Relaxed surfaces of Zr3Sr2N5 (R-3m)

Miller indices refer to the conventional cell with roughly a = 3.3 Å, c = 43.3 Å. A slab's termination, or an adsorbate's site, needn't be the most stable one. Unless it was free, the lattice is the bulk crystal's, which may come from another functional.

A (0001) slab with NZr beyond the crystal's formula (N16Sr6Zr10), relaxed in r2SCAN:
32
Lattice="3.3384 0 0 0 5.7822 0 0 0 38.5143" pbc="T T F"
Sr 0 0.118 7.856
N 1.669 4.897 9.498
N 0 1.861 9.662
Zr 0 3.812 10.545
Zr 1.669 0.985 10.679
N 1.669 2.914 11.991
N 0 5.751 12.029
Zr 1.669 4.815 13.343
Zr 0 1.942 13.372
N 1.669 0.968 14.482
N 0 3.849 14.479
Sr 0 -0.001 16.31
Sr 1.669 2.891 16.32
N 0 1.927 18.055
N 1.669 4.819 18.057
Zr 1.669 0.962 19.257
Zr 0 3.856 19.258
N 0 0 20.457
N 1.669 2.892 20.459
Sr 0 1.927 22.194
Sr 1.669 4.819 22.204
N 1.669 0.969 24.035
N 0 3.851 24.032
Zr 1.669 2.877 25.142
Zr 0 0.004 25.171
N 0 1.905 26.523
N 1.669 4.849 26.486
Zr 0 3.833 27.836
Zr 1.669 1.007 27.969
N 1.669 2.958 28.852
N 0 5.704 29.016
Sr 1.669 4.701 30.658

A (0001) slab with N3Sr2Zr2 beyond the crystal's formula (N8Sr4Zr5), relaxed in r2SCAN:
17
Lattice="3.3384 0 0 -1.6692 2.8911 0 0 0 38.5143" pbc="T T F"
Sr 0 0 7.838
N 0 1.927 9.484
Zr 1.669 0.964 10.673
N 0 0 12.02
Zr 0 1.927 13.352
N 1.669 0.964 14.482
Sr 0 0 16.32
N 0 1.927 18.054
Zr 1.669 0.964 19.257
N 0 0 20.461
Sr 0 1.927 22.195
N 1.669 0.964 24.033
Zr 0 0 25.162
N 0 1.927 26.494
Zr 1.669 0.964 27.841
N 0 0 29.031
Sr 0 1.927 30.676

A (0001) slab with N2Sr2Zr beyond the crystal's formula (N7Sr4Zr4), relaxed in r2SCAN:
15
Lattice="3.3384 0 0 -1.6692 2.8911 0 0 0 35.7908" pbc="T T F"
Sr 0 0 7.785
N 0 1.927 9.401
Zr 1.669 0.964 10.66
N 0 0 11.84
Sr 0 1.927 13.581
N 1.669 0.964 15.419
Zr 0 0 16.538
N 0 1.927 17.895
Zr 1.669 0.964 19.253
N 0 0 20.372
Sr 0 1.927 22.21
N 1.669 0.964 23.951
Zr 0 0 25.13
N 0 1.927 26.39
Sr 1.669 0.964 28.006
